Relaxed structures: P6322 SrTa4O11(11-20) on P63/mmc MoTe2(0001)

1 cell of SrTa4O11(11-20) on 12 of MoTe2(0001), with [1-100] along [1-210]; the film is strained by −0.5% and −1.6% in the plane and +1.6% along its normal. The learned potential PET-MAD placed the film on the substrate, for up to three pairs of terminations. DFT then relaxed up to 6 Å on each side of the interface, with the rest of the substrate held and the rest of the film rigid, and the same atoms of each slab alone.

The interface (48 Mo, 132 O, 12 Sr, 48 Ta and 96 Te atoms), relaxed in r2SCAN+rVV10:
336
Lattice="-5.3187 -9.2123 0 10.6375 -6.1415 0 0 0 60.48" pbc="T T F"
Te 1.768 -11.26 6.893
Te 5.314 -11.26 6.893
Te -3.551 -8.189 6.893
Te -0.005 -8.189 6.893
Te 3.541 -8.189 6.893
Te 7.087 -8.189 6.893
Te -1.778 -5.118 6.893
Te 1.768 -5.118 6.893
Te 5.314 -5.118 6.893
Te 8.86 -5.118 6.893
Te -0.005 -2.047 6.893
Te 3.541 -2.047 6.893
Mo 5.312 -13.306 8.682
Mo -0.007 -10.235 8.682
Mo 3.539 -10.235 8.682
Mo 7.085 -10.235 8.682
Mo -1.78 -7.164 8.682
Mo 1.766 -7.164 8.682
Mo 5.312 -7.164 8.682
Mo 8.858 -7.164 8.682
Mo -0.007 -4.094 8.682
Mo 3.539 -4.094 8.682
Mo 7.085 -4.094 8.682
Mo 1.766 -1.023 8.682
Te 1.767 -11.26 10.476
Te 5.313 -11.26 10.476
Te -3.552 -8.189 10.476
Te -0.006 -8.189 10.476
Te 3.54 -8.189 10.476
Te 7.086 -8.189 10.476
Te -1.779 -5.118 10.476
Te 1.767 -5.118 10.476
Te 5.313 -5.118 10.476
Te 8.859 -5.118 10.476
Te -0.006 -2.047 10.476
Te 3.54 -2.047 10.476
Te 5.319 -13.307 13.954
Te 0 -10.236 13.954
Te 3.546 -10.236 13.954
Te 7.092 -10.236 13.954
Te -1.773 -7.165 13.954
Te 1.773 -7.165 13.954
Te 5.319 -7.165 13.954
Te 8.865 -7.165 13.954
Te 0 -4.094 13.954
Te 3.546 -4.094 13.954
Te 7.092 -4.094 13.954
Te 1.773 -1.024 13.954
Mo 1.773 -11.26 15.749
Mo 5.319 -11.26 15.749
Mo -3.546 -8.189 15.749
Mo 0 -8.189 15.749
Mo 3.546 -8.189 15.749
Mo 7.092 -8.189 15.749
Mo -1.773 -5.118 15.749
Mo 1.773 -5.118 15.749
Mo 5.319 -5.118 15.749
Mo 8.865 -5.118 15.749
Mo 0 -2.047 15.749
Mo 3.546 -2.047 15.749
Te 5.319 -13.307 17.544
Te 0 -10.236 17.544
Te 3.546 -10.236 17.544
Te 7.092 -10.236 17.544
Te -1.773 -7.165 17.544
Te 1.773 -7.165 17.544
Te 5.319 -7.165 17.544
Te 8.865 -7.165 17.544
Te 0 -4.094 17.544
Te 3.546 -4.094 17.544
Te 7.092 -4.094 17.544
Te 1.773 -1.024 17.544
Te 1.773 -11.26 21.074
Te 5.319 -11.26 21.074
Te -3.546 -8.189 21.074
Te 0 -8.189 21.074
Te 3.546 -8.189 21.074
Te 7.092 -8.189 21.074
Te -1.773 -5.118 21.074
Te 1.773 -5.118 21.074
Te 5.319 -5.118 21.074
Te 8.865 -5.118 21.074
Te 0 -2.047 21.074
Te 3.546 -2.047 21.074
Mo 5.319 -13.307 22.869
Mo 0 -10.236 22.869
Mo 3.546 -10.236 22.869
Mo 7.092 -10.236 22.869
Mo -1.773 -7.165 22.869
Mo 1.773 -7.165 22.869
Mo 5.319 -7.165 22.869
Mo 8.865 -7.165 22.869
Mo 0 -4.094 22.869
Mo 3.546 -4.094 22.869
Mo 7.092 -4.094 22.869
Mo 1.773 -1.024 22.869
Te 1.773 -11.26 24.664
Te 5.319 -11.26 24.664
Te -3.546 -8.189 24.664
Te 0 -8.189 24.664
Te 3.546 -8.189 24.664
Te 7.092 -8.189 24.664
Te -1.773 -5.118 24.664
Te 1.773 -5.118 24.664
Te 5.319 -5.118 24.664
Te 8.865 -5.118 24.664
Te 0 -2.047 24.664
Te 3.546 -2.047 24.664
Te 1.786 -13.312 28.206
Te 5.322 -13.342 28.227
Te 0.007 -10.234 28.196
Te 3.534 -10.249 28.168
Te 7.085 -10.223 28.24
Te -1.752 -7.16 28.182
Te 1.775 -7.183 28.189
Te 5.317 -7.172 28.179
Te 8.874 -7.169 28.208
Te -0.001 -4.092 28.222
Te 3.546 -4.1 28.151
Te 1.77 -1.049 28.2
Mo 5.258 -11.261 29.992
Mo 1.781 -11.248 29.996
Mo -3.472 -8.219 29.986
Mo -0.006 -8.185 29.998
Mo 3.549 -8.217 29.979
Mo 7.089 -8.121 30.01
Mo 8.844 -5.162 30.026
Mo -1.755 -5.149 30.017
Mo 1.809 -5.131 29.971
Mo 5.291 -5.117 29.96
Mo 3.557 -2.077 29.972
Mo -0.003 -2.042 30.031
Te 5.366 -13.362 31.7
Te 7.047 -10.205 31.688
Te -0.006 -10.24 31.789
Te 3.525 -10.233 31.82
Te -1.748 -7.176 31.833
Te 1.79 -7.181 31.783
Te 5.273 -7.129 31.772
Te 0.052 -4.127 31.77
Te 3.554 -4.103 31.786
Te 7.042 -4.096 31.762
Te 1.825 -1.057 31.785
Te 8.87 -7.172 31.875
O 3.7 -12.804 34.174
O -1.883 -4.345 34.154
O 6.3 -11.773 34.343
O 5.801 -8.686 34.632
O -4.03 -8.646 34.637
Ta 5.334 -13.307 34.755
Ta 7.091 -10.135 34.754
O 7.118 -6.431 34.938
O -0.029 -1.675 34.967
O 0.943 -10.094 35.055
O 0.818 -7.177 35.056
Ta 8.866 -7.116 35.3
Sr 1.659 -13.046 35.481
Sr 0.144 -4.255 35.493
O 2.376 -5.232 35.832
O 4.744 -2.862 35.828
O 4.166 -14.629 35.855
Ta -3.591 -10.103 35.87
O 8.206 -8.79 35.877
Ta 5.371 -7.205 35.864
O 5.045 -5.362 36.225
O 2.068 -2.736 36.224
O -1.835 -9.597 36.339
O 3.613 -7.707 36.325
Ta 0.097 -10.292 36.566
Ta 1.681 -7.008 36.562
O 5.566 -12.916 36.686
O 6.852 -10.543 36.68
Ta 3.557 -4.044 36.809
O 1.564 -11.372 37.39
O -4.411 -9.498 37.415
O 0.892 -8.647 37.411
O 6.181 -7.802 37.417
O 8.869 -7.108 37.38
O 0.227 -5.918 37.397
Ta 4.487 -14.563 37.864
O 3.021 -13.449 37.949
Ta 7.927 -8.87 37.873
O -1.245 -3.845 37.944
Ta 6.21 -11.72 38.138
O 3.134 -5.252 38.293
O 3.98 -2.827 38.288
O 4.402 -11.086 38.373
O -2.618 -6.208 38.377
Sr -2.543 -8.725 38.938
Sr 4.324 -8.569 38.942
O 5.738 -13.493 38.995
Ta 2.573 -11.702 38.964
O -0.364 -9.959 38.981
O 6.681 -9.944 38.995
O 2.147 -7.331 38.982
Ta -0.79 -5.589 38.966
O 2.398 -9.919 39.64
O -0.616 -7.372 39.641
O 8.191 -8.248 39.731
O 9.546 -5.973 39.727
Ta 0.892 -8.644 39.804
O 1.02 -12.319 39.946
O 0.765 -4.97 39.945
Ta -0.809 -11.591 40.121
Ta 2.594 -5.697 40.12
O 3.555 -4.041 40.448
O 3.567 -12.484 40.547
O -1.782 -4.806 40.547
O 6.21 -11.715 40.65
O -2.422 -10.585 40.555
O 4.203 -6.71 40.557
Ta 5.255 -13.377 40.973
Ta 7.166 -10.054 40.974
O 5.697 -8.796 41.157
O -3.913 -8.495 41.155
Ta 8.87 -7.109 41.166
O 0.252 -9.821 41.348
O 1.528 -7.473 41.353
O 7.061 -6.445 41.499
O 0.039 -1.632 41.505
O 4.067 -14.585 42.129
Sr 1.791 -13.23 42.134
O -0.523 -11.937 42.14
Ta -3.537 -10.172 42.137
O 8.354 -8.845 42.131
Ta 5.32 -7.115 42.138
O 2.308 -5.353 42.138
Sr -0.006 -4.062 42.133
O 5.04 -5.267 42.765
O 2.064 -2.81 42.766
O 5.54 -12.874 42.918
O 6.885 -10.56 42.916
O -1.894 -9.659 43.108
O 3.679 -7.63 43.11
Ta 3.55 -4.038 43.097
Ta -0.065 -10.303 43.291
Ta 1.85 -6.985 43.292
O 0.896 -8.647 43.619
O 1.544 -11.316 43.728
O -4.441 -9.412 43.718
O 6.227 -7.877 43.718
O 0.238 -5.979 43.726
O 8.87 -7.108 43.821
Ta 4.506 -14.66 44.145
Ta 7.915 -8.771 44.144
O 3.038 -13.402 44.328
Ta 6.21 -11.715 44.337
O -1.253 -3.889 44.326
O 2.911 -5.215 44.519
O 4.188 -2.867 44.524
O 4.402 -11.051 44.67
O -2.621 -6.238 44.676
O 5.695 -13.451 45.302
Ta 2.661 -11.721 45.309
O -0.351 -9.959 45.309
O 6.726 -9.979 45.3
Sr -2.665 -8.668 45.304
Sr 4.45 -8.623 45.305
O 2.136 -7.331 45.311
Ta -0.878 -5.566 45.308
O 2.381 -9.873 45.936
O -0.596 -7.416 45.937
O 8.2 -8.268 46.089
O 9.544 -5.954 46.087
O 1.02 -12.236 46.281
Ta 0.891 -8.644 46.268
O 0.766 -5.053 46.279
Ta -0.809 -11.591 46.463
Ta 2.594 -5.697 46.462
O 3.555 -4.041 46.79
O 3.567 -12.484 46.889
O -2.422 -10.585 46.897
O 4.203 -6.71 46.899
O -1.782 -4.806 46.889
O 6.21 -11.715 46.992
Ta 5.255 -13.377 47.315
Ta 7.166 -10.054 47.316
O 5.697 -8.796 47.499
O -3.913 -8.495 47.497
Ta 8.87 -7.109 47.508
O 0.228 -9.795 47.722
O 1.552 -7.5 47.726
O 7.03 -6.416 47.762
O 0.07 -1.665 47.761
Sr 1.839 -13.245 48.43
Ta -3.614 -10.159 48.435
Ta 5.395 -7.133 48.438
Sr -0.055 -4.047 48.431
O 4.067 -14.512 48.485
O -0.462 -11.964 48.468
O 8.355 -8.92 48.483
O 2.242 -5.326 48.465
O 5.02 -5.281 49.064
O 2.083 -2.797 49.064
O 5.483 -12.784 49.305
O 6.941 -10.64 49.309
Ta 3.549 -4.039 49.278
Ta -0.217 -10.315 49.522
O -1.911 -9.577 49.48
O 3.694 -7.712 49.486
Ta 1.999 -6.975 49.523
O 8.867 -7.111 49.763
O 1.624 -11.213 50.05
O 0.893 -8.646 49.996
O 0.157 -6.085 50.05
O -4.423 -9.476 50.081
O 6.203 -7.819 50.082
Ta 4.534 -14.702 50.504
Ta 7.881 -8.741 50.499
Ta 6.21 -11.719 50.781
O 2.923 -5.198 50.769
O 4.169 -2.882 50.774
O 2.961 -13.392 50.884
O -1.176 -3.904 50.887
O 4.367 -11.09 51.41
O -2.582 -6.21 51.406
O -0.331 -10.03 51.539
O 2.118 -7.266 51.542
Ta 2.541 -11.698 51.562
Ta -0.758 -5.597 51.562
O 5.694 -13.503 51.681
O 6.727 -9.934 51.682
Sr -2.824 -8.701 51.923
Sr 4.607 -8.595 51.932
Ta 0.894 -8.648 51.991
O 8.404 -7.687 52.065
O 9.323 -6.542 52.064
O 2.274 -9.793 52.566
O -0.487 -7.504 52.57
Ta -0.822 -11.735 52.657
Ta 2.603 -5.565 52.657
O 1.081 -12.11 52.817
O 0.704 -5.189 52.82
O 3.552 -4.044 53.251
O -1.806 -10.497 53.5
O 3.584 -6.801 53.506

The strained slab of P6322 SrTa4O11(11-20) alone (132 O, 12 Sr and 48 Ta atoms), relaxed in r2SCAN+rVV10:
192
Lattice="-5.3187 -9.2123 0 10.6375 -6.1415 0 0 0 33.6" pbc="T T F"
O 3.884 -13.226 6.961
O -2.107 -4.063 6.961
O 6.207 -11.716 7.35
O 5.771 -8.664 7.672
O -3.994 -8.627 7.672
Ta 5.407 -13.339 7.888
Ta 7.007 -10.093 7.888
O 7.175 -6.476 7.996
O -0.079 -1.603 7.996
O 1.024 -10.294 8.111
O 0.754 -6.996 8.11
Sr 1.707 -12.999 8.465
Ta 8.867 -7.11 8.546
Sr 0.07 -4.29 8.466
O 4.156 -14.581 9.032
Ta -3.572 -10.097 8.962
O 8.259 -8.851 9.032
Ta 5.349 -7.193 8.962
O 2.356 -5.174 8.964
O 4.74 -2.904 8.963
O 5.08 -5.361 9.309
O 2.017 -2.717 9.31
O -1.813 -9.626 9.392
O 3.59 -7.664 9.391
Ta 0.153 -10.324 9.627
Ta 1.624 -6.967 9.625
O 5.535 -12.86 9.807
O 6.88 -10.573 9.807
Ta 3.549 -4.039 9.961
O 0.889 -8.645 10.328
O 1.578 -11.398 10.5
O -4.396 -9.466 10.492
O 6.173 -7.825 10.492
O 0.2 -5.894 10.5
O 8.867 -7.11 10.555
Ta 4.492 -14.542 11.023
Ta 7.924 -8.889 11.023
O 3.019 -13.449 11.113
O -1.241 -3.841 11.111
Ta 6.208 -11.716 11.28
O 3.205 -5.284 11.428
O 3.894 -2.794 11.428
O 4.398 -11.077 11.512
O -2.62 -6.214 11.512
O 5.752 -13.49 12.125
Ta 2.574 -11.7 12.104
O -0.321 -9.953 12.101
O 6.665 -9.941 12.125
Sr -2.532 -8.748 12.069
Sr 4.311 -8.543 12.07
O 2.1 -7.338 12.102
Ta -0.796 -5.59 12.105
O 2.394 -9.908 12.758
O -0.615 -7.382 12.758
O 8.178 -8.247 12.868
O 9.559 -5.973 12.868
Ta 0.889 -8.644 12.995
O 1.011 -12.317 13.068
O 0.769 -4.973 13.067
Ta -0.812 -11.591 13.261
Ta 2.592 -5.698 13.26
O 3.552 -4.041 13.589
O 3.565 -12.484 13.687
O -2.424 -10.586 13.696
O 4.201 -6.71 13.698
O -1.784 -4.806 13.687
O 6.208 -11.715 13.79
Ta 5.253 -13.377 14.113
Ta 7.163 -10.054 14.114
O 5.695 -8.796 14.297
O -3.915 -8.495 14.295
Ta 8.867 -7.109 14.306
O 0.249 -9.821 14.489
O 1.526 -7.473 14.493
O 7.059 -6.446 14.639
O 0.036 -1.632 14.645
O 4.064 -14.585 15.27
Sr 1.788 -13.23 15.274
O -0.526 -11.938 15.28
Ta -3.54 -10.172 15.277
O 8.352 -8.845 15.271
Ta 5.318 -7.116 15.278
O 2.305 -5.353 15.278
Sr -0.009 -4.062 15.274
O 5.037 -5.268 15.905
O 2.061 -2.81 15.907
O 5.537 -12.875 16.058
O 6.882 -10.561 16.057
O -1.896 -9.659 16.249
Ta 3.548 -4.038 16.237
O 3.677 -7.631 16.251
Ta -0.068 -10.304 16.431
Ta 1.847 -6.985 16.432
O 0.893 -8.647 16.76
O 1.541 -11.316 16.869
O -4.444 -9.412 16.858
O 6.224 -7.878 16.858
O 0.235 -5.98 16.867
O 8.867 -7.109 16.961
Ta 4.504 -14.661 17.285
Ta 7.912 -8.771 17.284
O 3.035 -13.403 17.468
Ta 6.207 -11.716 17.477
O -1.256 -3.889 17.466
O 2.909 -5.215 17.66
O 4.185 -2.867 17.664
O 4.399 -11.052 17.81
O -2.623 -6.239 17.816
O 5.692 -13.451 18.442
Ta 2.658 -11.722 18.449
O -0.354 -9.959 18.449
O 6.724 -9.979 18.441
Sr -2.668 -8.668 18.445
Sr 4.448 -8.624 18.445
Ta -0.88 -5.566 18.448
O 2.133 -7.331 18.451
O 2.378 -9.874 19.076
O -0.598 -7.416 19.078
O 8.197 -8.269 19.229
O 9.541 -5.955 19.228
O 1.018 -12.237 19.422
Ta 0.888 -8.644 19.408
O 0.763 -5.053 19.42
Ta -0.812 -11.591 19.603
Ta 2.592 -5.698 19.602
O 3.552 -4.041 19.931
O 3.565 -12.484 20.029
O -2.424 -10.586 20.038
O 4.201 -6.71 20.04
O -1.784 -4.806 20.029
O 6.208 -11.715 20.132
Ta 5.253 -13.377 20.455
Ta 7.163 -10.054 20.456
O 5.695 -8.796 20.639
O -3.915 -8.495 20.637
Ta 8.867 -7.109 20.648
O 0.225 -9.796 20.862
O 1.55 -7.5 20.866
O 7.028 -6.416 20.902
O 0.067 -1.665 20.901
O 4.065 -14.513 21.626
Sr 1.836 -13.245 21.57
O -0.465 -11.965 21.608
Ta -3.616 -10.159 21.575
O 8.352 -8.92 21.623
Ta 5.392 -7.133 21.579
O 2.239 -5.327 21.605
Sr -0.058 -4.048 21.572
O 5.017 -5.282 22.204
O 2.08 -2.798 22.204
O 5.481 -12.785 22.445
O 6.939 -10.64 22.449
Ta 3.546 -4.04 22.418
O -1.914 -9.578 22.621
O 3.692 -7.712 22.627
Ta -0.22 -10.315 22.662
Ta 1.996 -6.976 22.663
O 8.865 -7.112 22.903
O 0.89 -8.646 23.136
O 1.621 -11.214 23.19
O -4.426 -9.477 23.221
O 6.2 -7.82 23.223
O 0.155 -6.085 23.19
Ta 4.531 -14.702 23.644
Ta 7.879 -8.741 23.639
Ta 6.207 -11.719 23.922
O 2.921 -5.199 23.91
O 4.166 -2.882 23.914
O 2.958 -13.392 24.025
O -1.178 -3.905 24.027
O -2.585 -6.21 24.546
O 4.365 -11.09 24.551
Ta 2.538 -11.698 24.702
O -0.334 -10.03 24.68
O 2.115 -7.266 24.682
Ta -0.761 -5.598 24.703
O 5.691 -13.504 24.821
O 6.724 -9.935 24.822
Sr -2.827 -8.701 25.063
Ta 0.891 -8.649 25.131
Sr 4.604 -8.595 25.072
O 8.401 -7.687 25.205
O 9.32 -6.542 25.204
O 2.272 -9.794 25.706
O -0.489 -7.505 25.71
Ta -0.825 -11.735 25.797
Ta 2.6 -5.565 25.797
O 1.079 -12.11 25.957
O 0.701 -5.189 25.96
O 3.55 -4.044 26.391
O -1.808 -10.497 26.64
O 3.582 -6.801 26.646
